Relaxed structures: amorphous Hf77Si15Zr8 oxynitride with 22% N

A learned potential made each cell by melting and quenching, and DFT then relaxed it at 0 K.

A cell of the glass, with its volume free (Hf27N14O49Si5Zr3), relaxed in r2SCAN+rVV10:
98
Lattice="11.146 0 0 0 11.146 0 0 0 11.146" pbc="T T T"
N 6.082 8.57 0.136
O 0.031 2.656 0.25
Si 9.539 2.927 0.279
Hf 4.164 7.252 0.504
O 10.408 10.397 0.49
O 5.003 1.443 0.747
Hf 5.161 10.46 0.853
Hf 0.706 0.864 0.999
O 3.47 9.074 1.075
O 2.499 1.791 1.266
O 3.299 5.667 1.294
N 9.026 3.656 1.739
Hf 7.079 4.325 1.764
O 10.141 1.174 2.147
O 0.48 5.503 2.143
N 7.777 6.129 2.139
Hf 7.062 8.062 2.096
N 6.934 10.426 2.095
Hf 9.028 10.584 2.107
O 9.054 8.575 2.318
O 5.184 7.319 2.419
Hf 4.173 1.809 2.565
O 1.316 10.844 2.644
N 4.235 10.913 2.639
O 5.455 3.618 2.739
Hf 9.786 5.832 2.745
Hf 2.289 5.522 2.966
Hf 2.825 9.439 3.101
O 2.551 7.457 3.329
Hf 9.578 2.599 3.517
O 2.901 3.113 3.682
Hf 5.84 10.605 3.98
N 9.748 10.494 4.093
O 0.241 2.087 4.258
O 9.715 4.466 4.274
N 6.934 8.475 4.282
N 5.314 1.498 4.425
N 10.18 7.026 4.361
Hf 0.436 0.021 4.452
O 8.108 1.875 4.458
Zr 4.959 7.326 4.486
Hf 9.037 8.65 4.574
Hf 4.779 3.663 4.682
N 3.852 5.52 4.715
N 4.326 9.272 4.729
O 1.223 4.881 4.894
O 1.725 9.702 4.938
Hf 1.674 2.864 5.476
O 6.445 3.764 5.823
Hf 10.624 5.724 5.767
O 6.858 10.749 5.825
Hf 6.811 1.608 6.041
O 3.603 2.859 6.15
O 1.276 0.919 6.238
Hf 2.551 5.748 6.361
N 6.027 6.892 6.4
Hf 3.128 9.458 6.456
O 8.705 8.643 6.553
Hf 6.808 8.851 6.637
Hf 7.223 5.274 6.837
O 0.794 6.771 6.902
O 9.143 5.365 6.999
N 3.272 7.574 7.021
N 1.489 3.939 7.336
O 8.222 2.072 7.414
O 4.87 9.844 7.588
O 5.624 1.247 7.772
O 3.967 5.175 7.758
O 1.632 9.684 7.85
Hf 3.34 3.264 8.099
Zr 1.136 0.426 8.335
O 2.969 1.276 8.434
O 11.045 2.084 8.448
Hf 4.794 6.921 8.353
O 6.487 4.896 8.564
Si 5.396 11.046 8.601
O 6.644 7.972 8.67
Zr 1.446 7.63 8.765
Hf 9.199 1.65 8.996
O 10.137 10.896 9.053
O 6.848 10.442 9.183
Hf 0.497 3.946 9.336
O 0.884 5.86 9.476
O 4.723 3.208 9.703
O 3.321 7.641 9.713
O 0.077 8.597 9.84
O 2.247 3.262 9.921
O 9.558 3.664 9.903
Si 5.738 4.455 9.934
Si 7.05 8.942 9.934
O 4.516 11.056 9.992
Si 10.109 9.683 10.18
O 5.051 5.9 10.27
O 8.635 8.983 10.309
O 1.603 0.414 10.398
Hf 3.381 1.636 10.567
O 8.691 1.582 10.977
O 6.805 4.062 11.037

A cell of the glass, with its volume free (Hf27N14O49Si5Zr3), relaxed in r2SCAN+rVV10:
98
Lattice="10.795 0 0 0 10.795 0 0 0 10.795" pbc="T T T"
O 5.302 9.656 0.234
O 3.637 1.895 0.314
N 0.762 1.053 0.535
O 1.597 3.555 0.454
Hf 3.454 5.975 0.51
O 8.979 1.765 0.569
N 6.477 2.536 0.603
Hf 6.687 0.422 0.875
Hf 8.886 5.612 1.07
Hf 1.016 7.769 1.186
O 8.534 10.187 1.162
N 4.457 4.343 1.329
O 2.592 9.461 1.348
Hf 10.55 2.805 1.353
Si 4.221 9.194 1.445
O 4.278 7.576 1.512
O 10.039 7.133 1.879
O 1.963 6.18 2.042
Hf 3.062 2.954 2.112
Hf 1.226 0.07 2.214
Hf 6.132 3.615 2.344
O 7.266 5.375 2.368
O 9.981 4.515 2.492
O 4.809 10.256 2.538
Si 8.708 0.024 2.734
O 0.49 9.099 2.66
O 7.383 0.977 2.766
O 10.152 0.813 2.876
O 1.076 2.855 2.923
O 4.79 2.253 3.07
O 2.556 0.977 3.399
Hf 0.875 5.101 3.529
O 8.584 9.557 3.717
Hf 9.977 8.16 3.902
N 2.744 4.136 4.092
Hf 4.449 0.589 4.244
O 6.52 3.9 4.435
Hf 6.972 5.933 4.411
O 8.852 6.63 4.451
N 4.907 6.129 4.554
N 0.527 6.638 4.741
Hf 1.416 2.45 4.887
O 2.842 8.71 4.949
O 5.321 9.95 5.142
Si 3.747 5.022 5.154
N 0.074 3.937 5.43
Hf 4.669 8.078 5.387
O 6.756 7.753 5.606
O 10.712 9.076 5.564
O 3.106 1.562 5.807
O 0.249 1.284 6.071
Hf 1.584 7.724 6.126
O 7.766 5.273 6.235
Hf 9.924 5.71 6.165
O 2.943 6.095 6.196
O 5.545 1.695 6.44
O 8.06 2.44 6.428
Hf 6.497 3.726 6.494
N 4.256 3.979 6.507
O 8.438 10.508 6.577
Si 4.068 2.319 6.892
Hf 9.943 2.803 7.115
Hf 7.583 8.758 7.084
Hf 10.504 10.428 7.081
O 9.011 7.298 7.395
O 4.336 7.857 7.36
Hf 7.242 0.959 7.746
N 0.578 6.236 7.658
N 1.181 8.935 7.764
O 6.096 10.03 7.794
O 5.934 5.299 7.966
Hf 4.055 5.833 7.987
N 9.315 4.492 8.14
O 3.73 2.077 8.477
O 0.975 3.195 8.464
N 9.211 1.558 8.627
O 6.495 2.822 8.611
Zr 7.773 5.958 8.646
O 9.385 9.494 8.688
N 0.875 0.452 8.817
Hf 10.552 7.741 8.82
O 6.838 7.812 8.782
Hf 5.031 8.848 9.088
Si 1.684 9.794 9.11
Hf 0.337 4.862 9.333
O 3.254 9.815 9.367
O 3.537 4.637 9.564
O 4.26 7.025 9.72
O 7.276 0.448 9.791
Hf 1.944 1.962 9.77
Hf 8.185 3.002 9.963
Zr 4.926 3.142 10.129
O 9.367 6.67 10.076
Zr 9.77 0.207 10.16
O 0.667 9.071 10.339
O 7.357 4.97 10.379
O 1.384 6.492 10.352
N 9.8 4.121 10.769

A cell of the glass, with its volume free (Hf28N14O51Si6Zr2), relaxed in r2SCAN+rVV10:
101
Lattice="10.8697 0 0 0 10.8697 0 0 0 10.8697" pbc="T T T"
O 2.374 0.887 0.016
O 4.588 3.955 0.115
O 1.786 5.995 0.145
O 4.913 7.625 0.151
O 9.945 5.287 0.514
N 10.732 0.476 0.624
Hf 3.923 9.109 0.817
N 10.29 8.506 1.021
N 7.338 9.953 0.974
Si 1.255 1.353 1.093
N 1.287 3.042 1.436
Hf 1.178 7.49 1.542
Hf 8.253 8.217 1.512
Hf 6.127 0.522 1.777
O 4.33 1.848 1.831
O 5.711 5.586 1.768
Si 9.669 5.335 2.113
Hf 4.359 3.959 2.169
O 3.132 7.719 2.398
O 1.689 0.539 2.504
O 8.402 6.267 2.466
Hf 10.596 10.406 2.493
N 4.641 10.185 2.641
O 7.385 1.614 2.706
O 9.448 3.87 2.74
O 0.279 5.809 2.667
N 2.927 5.166 3.134
O 0.953 8.891 3.216
Hf 1.272 3.98 3.297
O 9.089 9.316 3.272
N 6.88 8.129 3.496
Hf 7.746 3.25 3.633
Hf 6.448 6.098 3.606
Hf 3.381 0.688 3.675
O 10.156 0.998 3.712
N 5.709 3.893 3.72
Si 3.276 6.695 3.704
O 2.989 2.76 3.872
Si 8.004 9.019 4.419
Zr 5.19 9.094 4.42
N 4.73 6.911 4.573
Si 1.684 8.816 4.69
O 3.023 9.754 4.664
O 2.181 7.261 4.813
O 7.646 5.115 4.925
O 7.046 10.284 4.856
N 5.005 1.225 5.138
O 0.307 3.71 5.067
O 8.285 2.306 5.203
Hf 4.446 3.154 5.269
Hf 10.334 1.778 5.478
O 1.376 0.978 5.567
O 8.631 8.479 5.777
O 0.658 9.192 5.847
O 10.754 6.424 6.092
Hf 6.901 1.014 6.158
O 5.07 8.878 6.438
O 4.922 4.715 6.627
O 2.908 3.062 6.722
Hf 7.257 4.92 6.895
Hf 4.542 6.859 6.856
Zr 10.229 8.077 6.878
O 9.209 0.859 6.963
Hf 0.392 4.773 6.973
O 6.726 2.899 7.059
O 6.435 6.684 7.161
Hf 1.961 1.364 7.369
O 0.24 2.66 7.383
O 9.203 4.623 7.459
O 2.337 5.662 7.507
O 3.406 0.21 7.857
O 6.304 0.344 7.952
O 3.475 8.094 8.224
Hf 3.637 4.175 8.31
O 8.857 7.099 8.288
Hf 4.697 9.746 8.302
O 0.524 8.272 8.638
O 0.627 0.303 8.715
Hf 10.011 1.601 8.731
O 4.708 2.508 8.797
O 6.599 8.805 8.926
O 0.308 5.556 8.953
O 4.408 5.891 9.018
Hf 6.684 2.659 9.086
Hf 2.003 7.071 9.217
N 7.105 4.615 9.267
Si 7.983 8.03 9.305
O 2.186 3.252 9.405
O 8.207 1.371 9.459
Hf 9.052 5.348 9.502
O 8.941 9.412 9.499
O 10.06 3.356 9.793
Hf 7.113 10.587 9.936
Hf 0.207 9.643 10.243
N 4.808 10.496 10.361
Hf 4.106 1.724 10.583
Hf 0.862 4.191 10.603
Hf 5.763 5.872 10.587
N 7.759 6.974 10.624
O 6.234 1.607 10.852
N 2.002 8.673 10.867

A cell of the glass, with its volume free (Hf27N14O49Si5Zr3), relaxed in r2SCAN+rVV10:
98
Lattice="10.8533 0 0 0 10.8533 0 0 0 10.8533" pbc="T T T"
O 10.73 5.687 0.003
Hf 7.557 7.504 0.153
O 7.722 5.483 0.319
O 0.954 1.292 0.366
O 4.841 5.183 0.443
N 8.109 9.647 0.445
Hf 2.946 5.43 0.503
Hf 0.474 7.552 0.778
N 9.769 3.029 1.134
O 9.377 7.622 1.328
O 4.999 9.402 1.376
O 2.587 10.223 1.374
Hf 8.13 1.74 1.659
Hf 0.931 3.014 1.685
O 2.162 6.892 1.747
Hf 6.27 5.164 1.77
O 6.425 0.521 1.913
O 6.954 3.32 1.946
O 6.491 7.195 1.909
Hf 4.277 0.506 2.064
O 2.337 4.408 2.344
O 2.653 1.816 2.443
Hf 0.968 10.724 2.422
N 9.747 0.402 2.475
Hf 9.022 9.211 2.598
N 0.32 8.844 2.668
Hf 5.474 8.469 3.114
O 5.027 4.608 3.289
O 5.142 1.953 3.616
O 7.693 5.275 3.57
Hf 1.769 6.122 3.637
O 10.763 5.616 3.655
O 4.656 10.283 3.733
O 0.421 2.697 3.752
Hf 3.561 3.241 3.814
N 7.233 9.287 3.809
N 7.901 1.923 3.907
Hf 6.486 0.36 4.106
Hf 6.643 3.618 4.263
O 1.547 10.603 4.33
Hf 9.784 1.352 4.438
O 4.394 7.421 4.457
O 9.377 7.794 4.534
Hf 9.154 5.739 4.846
O 2.439 4.688 4.856
Hf 0.394 8.909 4.891
N 1.865 7.529 5.107
N 9.591 10.288 5.208
N 2.908 2.239 5.529
Hf 1.142 3.363 5.73
O 5.163 3.671 5.728
Si 3.415 7.908 5.686
O 7.716 4.328 5.897
Hf 8.027 8.843 5.993
O 10.243 4.389 6.124
O 3.729 9.481 6.071
O 6.632 10.787 6.083
Zr 2.492 0.251 6.175
O 0.606 1.457 6.173
O 9.113 1.802 6.492
O 8.746 6.858 6.706
O 6.327 8.133 6.721
N 1.017 9.652 6.943
Hf 10.172 0.055 7.107
O 4.396 1.051 7.19
Zr 4.003 3.13 7.172
Hf 8.736 3.505 7.313
O 3.532 7.318 7.257
Si 5.94 0.564 7.388
O 2.074 4.014 7.559
O 6.858 1.835 7.83
N 8.823 9.543 7.807
O 0.292 6.825 7.901
Si 9.527 6.699 8.101
Hf 5.114 8.457 8.204
Hf 1.768 8.154 8.442
O 9.575 5.118 8.54
O 5.874 10.381 8.617
O 1.784 1.19 8.853
O 5.064 3.143 9.012
Hf 1.016 4.997 9.026
O 3.33 9.38 9.008
O 10.1 0.634 9.249
O 10.665 3.114 9.235
O 7.778 3.609 9.22
Si 6.536 2.547 9.313
O 9 7.471 9.434
Si 0.441 1.675 9.666
N 2.232 6.481 9.743
Hf 9.485 9.566 9.723
N 6.011 8.212 9.965
N 0.67 9.016 10.133
Zr 2.608 10.733 10.264
O 6.985 1.507 10.487
Hf 9.235 4.36 10.599
O 1.822 3.88 10.701
O 4.35 0.67 10.829
Hf 6.157 10.248 10.761

A cell of the glass, with its volume free (Hf27N14O49Si5Zr3), relaxed in r2SCAN+rVV10:
98
Lattice="10.6759 0 0 0 10.6759 0 0 0 10.6759" pbc="T T T"
Hf 3.944 9.011 0.14
Hf 10.444 2.95 0.204
Hf 3.811 3.075 0.217
Hf 1.994 5.582 0.36
O 2.973 1.296 0.491
O 6.735 7.03 0.484
O 9.199 7.932 0.492
O 3.665 6.903 0.655
O 5.362 4.372 0.991
O 10.653 5.042 1.032
O 5.759 1.699 1.062
N 2.196 9.517 1.142
Hf 0.157 8.931 1.177
N 0.458 1.076 1.31
O 7.929 4.988 1.348
O 2.867 4.242 1.812
O 1.129 7.118 1.842
O 5.017 9.404 1.816
Hf 7.082 3.119 1.883
Si 7.229 6.405 1.889
O 9.417 3.019 2.107
Hf 2.268 0.453 2.301
O 9.416 9.726 2.487
O 7.682 1.211 2.57
Hf 5.855 0.349 2.839
Hf 9.601 5.025 2.838
Hf 9.765 1.046 2.89
Hf 4.346 4.912 2.913
N 5.874 6.344 2.932
N 8.463 6.824 2.97
O 3.985 1.205 3.145
O 5.626 3.305 3.299
Si 1.451 6.795 3.445
Zr 4.696 8.054 3.705
O 0.52 5.53 3.87
N 3.069 6.529 3.883
Hf 8.393 8.727 3.922
O 3.137 9.454 3.938
N 0.8 0.163 3.992
O 8.119 4.227 4.009
N 6.465 9.301 4.057
O 0.83 8.133 4.191
Si 1.667 9.495 4.612
O 6.038 1.12 4.83
O 9.401 1.792 4.806
Hf 4.364 2.321 4.825
Hf 6.949 5.961 4.786
O 4.038 4.305 4.877
O 2.487 1.997 5.538
N 5.238 7.008 5.494
O 8.309 7.233 5.451
N 8.759 9.949 5.598
Zr 8.53 3.285 5.858
Hf 10.551 0.382 6.01
O 6.656 4.346 6.005
Hf 3.331 5.824 6.032
O 1.581 9.718 6.215
Hf 6.726 10.358 6.157
O 9.586 4.767 6.327
O 4.657 9.904 6.7
O 0.225 2.208 6.847
O 4.678 2.317 6.816
Si 1.827 2.633 6.898
N 2.012 4.358 6.974
O 0.154 7.166 6.976
Hf 9.003 8.269 7.013
O 2.91 7.484 7.186
Hf 5.019 7.995 7.35
N 7.018 8.729 7.538
O 10.332 9.719 7.627
Hf 5.661 3.821 7.685
Zr 0.308 5.254 7.673
O 4.781 5.616 7.694
O 7.708 2.988 7.844
O 6.444 0.755 7.876
Hf 4.218 0.655 8.107
Hf 1.289 8.49 8.134
O 2.4 1.677 8.195
O 8.692 7.154 8.749
O 2.771 9.807 8.947
Si 8.083 3.811 9.216
O 5.022 2.515 9.286
N 9.627 4.4 9.267
O 6.767 4.815 9.258
N 5.214 7.892 9.397
O 10.488 1.588 9.469
N 0.912 6.587 9.493
Hf 7.308 8.395 9.663
O 3.521 4.817 9.834
Hf 6.642 1.07 9.902
O 0.409 9.407 9.93
O 4.967 10.589 9.86
Hf 1.37 0.54 9.986
Hf 5.13 5.973 10.095
Hf 9.741 6.267 10.277
O 7.687 10.184 10.353
O 7.904 2.726 10.475
O 1.626 3.495 10.473

A cell of the glass, with its volume free (Hf27N14O51Si6Zr3), relaxed in r2SCAN+rVV10:
101
Lattice="10.7565 0 0 0 10.7565 0 0 0 10.7565" pbc="T T T"
Zr 1.298 0.946 0.113
Hf 5.538 7.331 0.182
Si 10.546 3.516 0.298
Hf 4.466 3.7 0.353
O 10.406 10.642 0.507
O 4.576 5.607 0.829
O 7.176 6.343 0.86
N 10.174 7.437 0.905
O 6.335 8.926 1.062
O 2.111 6.335 1.158
Hf 7.41 4.39 1.259
O 10.488 2.257 1.435
O 0.055 4.638 1.475
Hf 8.836 0.801 1.643
Zr 8.394 7.929 1.633
O 2.372 1.096 1.688
O 3.061 3.638 1.837
O 6.691 0.734 2.013
O 5.745 3.497 2.02
Hf 0.534 6.78 2.414
O 8.152 2.718 2.462
N 8.658 9.797 2.655
O 1.1 8.838 2.843
O 8.399 5.199 2.921
Hf 3.567 5.422 2.911
O 4.434 7.317 2.995
Hf 6.451 9.774 3.046
Hf 9.892 3.567 3.093
O 4.39 9.931 3.224
Hf 2.444 2.271 3.3
Hf 6.33 2.081 3.563
O 9.733 7.728 3.552
O 7.078 7.752 3.675
O 9.921 1.03 3.76
O 10.673 5.344 3.845
O 2.139 6.581 3.845
Hf 2.92 8.595 3.836
N 4.316 1.975 4.047
Hf 10.365 9.716 3.971
O 0.618 2.897 4.323
N 2.761 4.098 4.412
O 5.005 5.157 4.41
Zr 8.901 6.315 4.641
N 6.477 0.277 4.695
Hf 5.558 7.051 4.812
N 2.165 10.622 4.856
Hf 4.217 0.12 5.108
O 8.949 3.617 5.164
Hf 1.137 4.832 5.414
N 4.109 8.471 5.52
N 6.408 2.904 5.631
Hf 4.311 3.457 5.574
O 7.268 5.594 5.713
O 0.677 8.525 5.718
Hf 10.153 1.876 5.79
O 9.409 10.496 5.865
Si 7.603 3.977 6.12
O 10.142 5.833 6.176
O 6.48 7.823 6.459
O 8.93 7.935 6.482
Hf 7.04 0.739 6.681
O 3.582 1.734 6.713
O 0.54 3.478 6.788
Hf 1.514 9.988 6.81
O 0.741 1.087 7.022
O 1.8 6.137 7.01
O 5.126 10.511 6.952
O 8.638 2.013 7.238
Si 9.137 9.455 7.159
O 3.191 4.072 7.266
O 4.436 6.396 7.376
Hf 0.048 7.215 7.494
Hf 4.954 8.486 7.529
O 7.69 4.404 7.749
Si 3.133 5.604 7.79
Hf 7.577 6.649 7.8
N 7.734 9.96 7.917
Hf 1.802 2.568 8.099
O 2.839 8.96 8.063
N 10.563 9.298 8.098
Hf 4.388 1.031 8.517
N 6.332 1.464 8.569
O 9.281 6.824 8.764
O 2.273 0.683 8.926
Hf 7.795 2.716 9.133
N 6.259 7.568 9.091
O 2.889 5.412 9.418
O 1.063 7.218 9.47
O 3.719 2.666 9.564
N 4.707 10.001 9.605
Si 3.154 9.317 9.675
Hf 6.963 10.178 9.797
N 0.762 2.881 9.855
Hf 10.492 8.831 10.233
O 6.399 3.764 10.281
Si 2.284 6.628 10.346
O 3.507 7.769 10.288
O 8.083 1.095 10.464
O 1.815 9.611 10.545
O 8.496 9.087 10.552
O 8.954 3.781 10.65
